Relaxed structures: P-31m Ta2N(10-10) on Fm-3m CoSi2(110)

3 cells of Ta2N(10-10) on 4 of CoSi2(110), with [1-210] along [001]; the film is strained by +1.7% and +0.5% in the plane and −1.0% along its normal. The learned potential PET-MAD placed the film on the substrate, for up to three pairs of terminations. DFT then relaxed up to 6 Å on each side of the interface, with the rest of the substrate held and the rest of the film rigid, and the same atoms of each slab alone.

The interface (28 Co, 27 N, 56 Si and 54 Ta atoms), relaxed in r2SCAN+rVV10:
165
Lattice="0 5.3079 0 -15.0131 0 0 0 0 38.4" pbc="T T F"
Co -11.264 0.003 6.528
Co -7.511 0.003 6.528
Co -3.758 0.003 6.528
Co -0.004 0.003 6.528
Si -13.139 1.279 6.597
Si -9.386 1.279 6.597
Si -5.633 1.279 6.597
Si -1.879 1.279 6.597
Si -13.14 4.032 6.592
Si -9.386 4.032 6.592
Si -5.633 4.032 6.592
Si -1.88 4.032 6.592
Si -11.26 1.322 8.371
Si -7.506 1.322 8.371
Si -3.753 1.322 8.371
Si 0 1.322 8.371
Co -13.137 2.656 8.398
Co -9.384 2.656 8.398
Co -5.631 2.656 8.398
Co -1.877 2.656 8.398
Si -11.26 3.993 8.371
Si -7.507 3.993 8.371
Si -3.753 3.993 8.371
Si 0 3.993 8.371
Co -11.262 0.001 10.239
Co -7.508 0.001 10.239
Co -3.755 0.001 10.239
Co -0.002 0.001 10.239
Si -13.137 1.327 10.272
Si -9.384 1.327 10.272
Si -5.63 1.327 10.272
Si -1.877 1.327 10.272
Si -13.137 3.986 10.273
Si -9.383 3.986 10.273
Si -5.63 3.986 10.273
Si -1.877 3.986 10.273
Si -11.26 1.327 12.122
Si -7.506 1.327 12.122
Si -3.753 1.327 12.122
Si 0 1.327 12.122
Co -13.136 2.654 12.122
Co -9.383 2.654 12.122
Co -5.63 2.654 12.122
Co -1.877 2.654 12.122
Si -11.26 3.981 12.122
Si -7.506 3.981 12.122
Si -3.753 3.981 12.122
Si 0 3.981 12.122
Co -14.987 0.001 14.03
Co -11.268 0.012 14.036
Co -7.508 0.001 13.987
Si -9.392 1.338 13.994
Si -5.615 1.314 13.965
Si -1.856 1.321 13.991
Si -13.134 1.358 14.044
Si -13.118 3.966 14.027
Si -9.395 3.985 14.003
Si -5.626 3.987 13.973
Si -1.857 3.981 13.974
Co -3.739 5.304 13.991
Si -7.48 1.309 15.834
Co -5.592 2.644 15.803
Co -1.86 2.651 15.828
Si -7.481 3.946 15.836
Si -15.011 1.311 15.948
Si -11.275 1.302 15.946
Si -3.703 1.305 15.871
Co -9.381 2.67 15.864
Si -14.988 4.036 15.919
Si -3.764 4.012 15.852
Co -13.134 2.674 15.95
Si -11.245 4.026 15.96
Si -1.905 4.099 17.448
Si -9.286 1.19 17.509
Si -5.626 1.223 17.537
Si -5.496 3.852 17.727
Co -7.485 5.151 17.715
Co -3.669 0.068 17.839
Si -13.197 4.033 17.754
Si -13.113 1.414 17.857
Co -11.219 0.019 17.954
Co -0.105 0.078 17.976
Si -1.974 1.69 17.969
Si -9.316 3.69 17.992
N -10.858 0.1 19.944
N -0.715 0.123 19.944
Ta -9.736 1.836 19.943
Ta -14.697 1.891 19.935
Ta -4.805 1.943 19.886
Ta -7.003 3.747 19.924
Ta -1.852 3.699 19.925
Ta -11.877 3.637 19.963
N -5.872 0.171 20.094
N -3.331 2.797 21.235
Ta -2.106 1.023 21.316
N -13.315 2.78 21.311
N -8.34 2.797 21.316
Ta -4.514 4.605 21.334
Ta -12.127 0.984 21.369
Ta -7.151 1.019 21.399
Ta -9.553 4.544 21.397
Ta -14.497 4.57 21.375
N -10.829 0.128 22.892
N -5.808 0.141 22.887
N -0.83 0.144 22.859
Ta -14.569 1.92 22.88
Ta -9.568 1.915 22.894
Ta -4.538 1.923 22.857
Ta -12.095 3.653 22.898
Ta -7.089 3.674 22.892
Ta -2.093 3.672 22.855
Ta -12.088 1.013 24.402
Ta -7.073 1.025 24.41
Ta -2.087 1.02 24.379
N -10.829 2.788 24.409
N -5.809 2.792 24.39
N -0.825 2.795 24.387
Ta -14.579 4.568 24.395
Ta -9.563 4.565 24.406
Ta -4.554 4.561 24.394
N -13.327 0.137 25.906
N -8.322 0.137 25.906
N -3.318 0.137 25.906
Ta -14.565 1.895 25.909
Ta -9.561 1.895 25.909
Ta -4.556 1.895 25.909
Ta -12.095 3.687 25.907
Ta -7.091 3.687 25.907
Ta -2.086 3.687 25.907
Ta -12.082 1.012 27.408
Ta -7.077 1.012 27.408
Ta -2.073 1.012 27.408
N -10.824 2.794 27.408
N -5.82 2.794 27.408
N -0.816 2.794 27.408
Ta -14.572 4.57 27.41
Ta -9.568 4.57 27.41
Ta -4.563 4.57 27.41
N -10.825 0.136 28.93
N -5.82 0.136 28.93
N -0.816 0.136 28.93
Ta -14.569 1.927 28.93
Ta -9.565 1.927 28.93
Ta -4.56 1.927 28.93
Ta -12.089 3.656 28.927
Ta -7.084 3.656 28.927
Ta -2.08 3.656 28.927
Ta -12.115 1.041 30.433
Ta -7.111 1.041 30.433
Ta -2.107 1.041 30.433
Ta -14.542 4.533 30.437
Ta -9.538 4.533 30.437
Ta -4.534 4.533 30.437
N -13.326 2.788 30.524
N -8.322 2.788 30.524
N -3.317 2.788 30.524
Ta -14.795 1.849 31.793
Ta -9.79 1.849 31.793
Ta -4.786 1.849 31.793
Ta -11.857 3.728 31.787
Ta -6.853 3.728 31.787
Ta -1.849 3.728 31.787
N -10.827 0.137 31.929
N -5.823 0.137 31.929
N -0.819 0.137 31.929

The strained slab of P-31m Ta2N(10-10) alone (27 N and 54 Ta atoms), relaxed in r2SCAN+rVV10:
81
Lattice="0 5.3079 0 -15.0131 0 0 0 0 25.6" pbc="T T F"
N -10.799 0.151 6.82
N -5.795 0.151 6.82
N -0.79 0.151 6.82
Ta -14.733 1.837 6.918
Ta -9.729 1.837 6.918
Ta -4.724 1.837 6.918
Ta -11.869 3.772 6.918
Ta -6.865 3.772 6.918
Ta -1.861 3.772 6.918
Ta -12.091 1.044 8.241
Ta -7.086 1.044 8.241
Ta -2.082 1.044 8.241
N -13.301 2.804 8.169
N -8.297 2.804 8.169
N -3.292 2.804 8.169
Ta -14.512 4.564 8.241
Ta -9.508 4.564 8.241
Ta -4.503 4.564 8.241
N -10.799 0.15 9.784
N -5.794 0.15 9.784
N -0.79 0.15 9.783
Ta -14.545 1.934 9.754
Ta -9.541 1.934 9.753
Ta -4.536 1.934 9.754
Ta -12.057 3.674 9.753
Ta -7.053 3.674 9.753
Ta -2.049 3.674 9.753
Ta -12.061 1.031 11.285
Ta -7.056 1.032 11.285
Ta -2.052 1.032 11.285
N -10.799 2.804 11.295
N -5.794 2.804 11.295
N -0.79 2.804 11.295
Ta -14.541 4.577 11.285
Ta -9.537 4.577 11.285
Ta -4.532 4.577 11.285
N -13.299 0.149 12.8
N -8.294 0.149 12.8
N -3.29 0.149 12.8
Ta -14.537 1.907 12.803
Ta -9.533 1.907 12.803
Ta -4.529 1.907 12.803
Ta -12.067 3.699 12.801
Ta -7.063 3.699 12.801
Ta -2.058 3.699 12.801
Ta -12.054 1.024 14.302
Ta -7.049 1.024 14.302
Ta -2.045 1.024 14.302
N -10.796 2.806 14.302
N -5.792 2.806 14.302
N -0.788 2.806 14.302
Ta -14.544 4.582 14.304
Ta -9.54 4.582 14.304
Ta -4.535 4.582 14.304
N -10.797 0.148 15.824
N -5.792 0.148 15.824
N -0.788 0.148 15.824
Ta -14.541 1.939 15.824
Ta -9.537 1.939 15.824
Ta -4.532 1.939 15.824
Ta -12.061 3.668 15.822
Ta -7.056 3.668 15.822
Ta -2.052 3.668 15.822
Ta -12.087 1.053 17.327
Ta -7.083 1.053 17.327
Ta -2.079 1.053 17.327
Ta -14.514 4.545 17.331
Ta -9.51 4.545 17.331
Ta -4.506 4.545 17.331
N -13.298 2.8 17.418
N -8.294 2.8 17.418
N -3.289 2.8 17.418
Ta -14.767 1.861 18.687
Ta -9.763 1.861 18.687
Ta -4.758 1.861 18.687
Ta -11.829 3.74 18.681
Ta -6.825 3.74 18.681
Ta -1.821 3.74 18.681
N -10.799 0.149 18.823
N -5.795 0.149 18.823
N -0.791 0.149 18.823
